Relaxed structures: P-3m1 CaMg2As2(0001) on F-43m InP(111)B

4 cells of CaMg2As2(0001) on 4 of InP(111)B, with [1-210] along [10-1]; the film is strained by −4.0% and −4.0% in the plane and +2.4% along its normal. The learned potential PET-MAD placed the film on the substrate, for up to three pairs of terminations. DFT then relaxed up to 6 Å on each side of the interface, with the rest of the substrate held and the rest of the film rigid, and the same atoms of each slab alone.

The interface (24 As, 12 Ca, 28 In, 24 Mg and 28 P atoms), relaxed in r2SCAN+rVV10:
116
Lattice="8.3241 0 0 -4.162 7.2089 0 0 0 57.6" pbc="T T F"
In 4.173 2.575 7.253
In -2.222 5.916 7.252
In 2.248 5.921 7.251
P 0.015 0.289 7.369
P -1.818 3.456 7.368
P 1.844 3.461 7.365
P 0.013 7.205 7.437
In 0.009 0.018 9.956
In -2.058 3.595 9.957
In 2.071 3.595 9.954
In 0.01 7.208 10.047
P 2.083 1.206 10.845
P 6.259 1.204 10.845
P 0.007 4.796 10.845
P 4.169 4.805 10.826
In 2.081 1.202 13.385
In 6.243 1.202 13.385
In 0 4.806 13.385
In 4.162 4.806 13.385
P 0 2.403 14.235
P 4.162 2.403 14.235
P -2.081 6.007 14.235
P 2.081 6.007 14.235
In 0 2.403 16.783
In 4.162 2.403 16.783
In -2.081 6.007 16.783
In 2.081 6.007 16.783
P 0 0 17.633
P 4.162 0 17.633
P -2.081 3.604 17.633
P 2.081 3.604 17.633
In 0 0 20.182
In 4.162 0 20.182
In -2.081 3.604 20.182
In 2.081 3.604 20.182
P 2.081 1.202 21.031
P 6.243 1.202 21.031
P 0 4.806 21.031
P 4.162 4.806 21.031
In 2.081 1.202 23.58
In 6.243 1.202 23.58
In 0 4.806 23.58
In 4.162 4.806 23.58
P 0.006 2.398 24.441
P 4.157 2.399 24.441
P 2.082 6.003 24.356
P -2.081 6.018 24.456
In 2.073 5.965 26.832
In -0.07 2.376 27.003
In 4.217 2.377 27.005
In -2.09 5.992 27.03
P 2.074 3.565 27.844
P -2.087 3.614 27.861
P 0.043 7.18 27.923
P 4.105 7.18 27.924
Mg 2.069 6.31 29.723
In 2.061 3.53 30.435
Mg -2.094 3.696 30.354
Mg 0.238 0.292 30.464
Mg 3.904 0.301 30.462
As 6.234 1.265 31.373
As 0.009 4.994 31.358
As 4.122 4.986 31.351
As 2.071 1.351 31.77
Ca -0.075 2.575 33.287
Ca 4.207 2.576 33.288
Ca -2.099 6.094 33.328
Ca 2.065 6.152 33.284
As -0.015 0.142 35.108
As 4.144 0.142 35.107
As -2.097 3.747 35.111
As 2.065 3.745 35.108
Mg 2.064 1.343 35.978
Mg 6.226 1.343 35.978
Mg -0.017 4.948 35.978
Mg 4.145 4.948 35.978
Mg -0.017 0.142 37.868
Mg 4.145 0.142 37.868
Mg -2.098 3.747 37.868
Mg 2.064 3.747 37.868
As 2.064 1.344 38.733
As 6.226 1.344 38.733
As -0.017 4.948 38.733
As 4.145 4.948 38.733
Ca -0.017 2.545 40.556
Ca 4.145 2.545 40.556
Ca -2.098 6.15 40.556
Ca 2.064 6.15 40.556
As -0.017 0.142 42.38
As 4.145 0.142 42.38
As -2.098 3.747 42.38
As 2.064 3.747 42.38
Mg 2.064 1.343 43.245
Mg 6.226 1.343 43.245
Mg -0.017 4.948 43.245
Mg 4.145 4.948 43.245
Mg -0.017 0.142 45.135
Mg 4.145 0.142 45.135
Mg -2.098 3.747 45.135
Mg 2.064 3.747 45.135
As 2.064 1.344 46.002
As 6.226 1.344 46.002
As -0.017 4.948 46.002
As 4.146 4.948 46.002
Ca -0.019 2.549 47.797
Ca 4.143 2.549 47.797
Ca -2.1 6.153 47.797
Ca 2.062 6.153 47.797
As -0.02 0.141 49.658
As 4.142 0.141 49.658
As -2.101 3.746 49.658
As 2.061 3.746 49.658
Mg 2.06 1.342 50.393
Mg 6.222 1.342 50.393
Mg -0.021 4.947 50.393
Mg 4.141 4.947 50.393

The strained slab of P-3m1 CaMg2As2(0001) alone (24 As, 12 Ca and 24 Mg atoms), relaxed in r2SCAN+rVV10:
60
Lattice="8.3241 0 0 -4.162 7.2089 0 0 0 33.6" pbc="T T F"
Mg -0.017 0.139 6.963
Mg 4.145 0.139 6.963
Mg -2.098 3.744 6.963
Mg 2.064 3.744 6.963
As 2.065 1.34 7.699
As 6.227 1.34 7.699
As -0.016 4.944 7.699
As 4.146 4.944 7.699
Ca -0.015 2.54 9.56
Ca 4.147 2.54 9.56
Ca -2.096 6.144 9.56
Ca 2.066 6.144 9.56
As -0.014 0.135 11.355
As 4.148 0.135 11.355
As -2.095 3.739 11.355
As 2.067 3.739 11.355
Mg 2.067 1.337 12.221
Mg 6.229 1.337 12.221
Mg -0.014 4.942 12.221
Mg 4.148 4.942 12.221
Mg -0.014 0.136 14.112
Mg 4.148 0.136 14.112
Mg -2.095 3.741 14.112
Mg 2.067 3.741 14.112
As 2.067 1.338 14.976
As 6.229 1.338 14.976
As -0.014 4.942 14.976
As 4.148 4.942 14.976
Ca -0.014 2.539 16.799
Ca 4.148 2.539 16.799
Ca -2.095 6.144 16.799
Ca 2.067 6.144 16.799
As -0.014 0.136 18.623
As 4.148 0.136 18.623
As -2.095 3.741 18.623
As 2.067 3.741 18.623
Mg 2.067 1.337 19.488
Mg 6.229 1.337 19.488
Mg -0.014 4.942 19.488
Mg 4.148 4.942 19.488
Mg -0.014 0.136 21.378
Mg 4.148 0.136 21.378
Mg -2.095 3.741 21.378
Mg 2.067 3.741 21.378
As 2.067 1.337 22.245
As 6.229 1.337 22.245
As -0.014 4.942 22.245
As 4.149 4.942 22.245
Ca -0.016 2.542 24.04
Ca 4.146 2.542 24.04
Ca -2.097 6.147 24.04
Ca 2.065 6.147 24.04
As -0.017 0.135 25.902
As 4.145 0.135 25.902
As -2.098 3.74 25.902
As 2.064 3.74 25.902
Mg 2.063 1.336 26.637
Mg 6.225 1.336 26.637
Mg -0.018 4.941 26.637
Mg 4.144 4.941 26.637

The interface (24 As, 12 Ca, 28 In, 24 Mg and 28 P atoms), relaxed in r2SCAN+rVV10:
116
Lattice="8.3241 0 0 -4.162 7.2089 0 0 0 60.48" pbc="T T F"
P -2.079 6.01 7.54
In -2.077 3.839 9.109
In -3.952 7.098 9.115
In -0.203 7.091 9.116
P 6.247 1.202 9.698
In 2.088 3.614 10
P 2.087 1.191 10.289
P -0.014 4.817 10.289
P 4.189 4.822 10.29
In 6.242 1.203 12.478
In 2.081 1.203 12.815
In 0.002 4.806 12.814
In 4.161 4.806 12.816
P 0 2.403 13.575
P 4.162 2.403 13.575
P -2.081 6.007 13.575
P 2.081 6.007 13.575
In 0 2.403 16.123
In 4.162 2.403 16.123
In -2.081 6.007 16.123
In 2.081 6.007 16.123
P 0 0 16.973
P 4.162 0 16.973
P -2.081 3.604 16.973
P 2.081 3.604 16.973
In 0 0 19.522
In 4.162 0 19.522
In -2.081 3.604 19.522
In 2.081 3.604 19.522
P 2.081 1.202 20.371
P 6.243 1.202 20.371
P 0 4.806 20.371
P 4.162 4.806 20.371
In 2.081 1.202 22.92
In 6.243 1.202 22.92
In 0 4.806 22.92
In 4.162 4.806 22.92
P 0 2.403 23.77
P 4.162 2.403 23.77
P -2.081 6.007 23.77
P 2.081 6.007 23.77
In -0.005 2.389 26.32
In 4.154 2.399 26.327
In -2.092 6.006 26.32
In 2.082 6.006 26.32
P -2.074 3.603 27.186
P 2.064 3.605 27.186
P -0.003 7.19 27.185
P 4.159 7.201 27.154
In 4.155 0.207 29.727
In 2.241 3.498 29.734
In 6.042 3.481 29.729
In 4.16 7.191 29.696
P 2.029 1.166 30.681
P 6.291 1.155 30.684
P 4.151 4.843 30.683
Mg 2.091 1.137 33.255
Mg 6.276 1.145 33.263
Mg 4.191 4.773 33.256
Mg 0.017 4.754 33.437
As 2.088 3.562 34.277
As 6.236 3.566 34.283
As -0.004 7.173 34.277
As 4.156 7.174 34.319
Ca -0.019 2.362 36.083
Ca 4.147 2.368 36.06
Ca -2.107 5.98 36.078
Ca 2.07 5.981 36.082
As 2.064 1.169 37.937
As 6.221 1.169 37.937
As -0.019 4.772 37.938
As 4.142 4.769 37.937
Mg 2.057 3.572 38.797
Mg 6.219 3.572 38.797
Mg -0.024 7.177 38.797
Mg 4.138 7.177 38.797
Mg 2.057 1.17 40.687
Mg 6.219 1.17 40.687
Mg -0.024 4.774 40.687
Mg 4.138 4.774 40.687
As 2.057 3.573 41.552
As 6.219 3.573 41.552
As -0.024 7.177 41.552
As 4.138 7.177 41.552
Ca -0.024 2.371 43.374
Ca 4.138 2.371 43.374
Ca -2.105 5.976 43.374
Ca 2.057 5.976 43.374
As 2.057 1.17 45.198
As 6.219 1.17 45.198
As -0.024 4.774 45.198
As 4.138 4.774 45.198
Mg 2.057 3.572 46.063
Mg 6.219 3.572 46.063
Mg -0.024 7.177 46.063
Mg 4.138 7.177 46.063
Mg 2.057 1.17 47.953
Mg 6.219 1.17 47.953
Mg -0.024 4.774 47.953
Mg 4.138 4.774 47.953
As 2.057 3.572 48.82
As 6.219 3.572 48.82
As -0.024 7.176 48.82
As 4.138 7.176 48.82
Ca -0.022 2.374 50.615
Ca 4.14 2.374 50.615
Ca -2.103 5.979 50.615
Ca 2.059 5.979 50.615
As 2.055 1.172 52.477
As 6.217 1.172 52.477
As -0.026 4.776 52.477
As 4.136 4.776 52.477
Mg 2.053 3.575 53.212
Mg 6.216 3.575 53.212
Mg -0.027 7.18 53.212
Mg 4.134 7.18 53.212
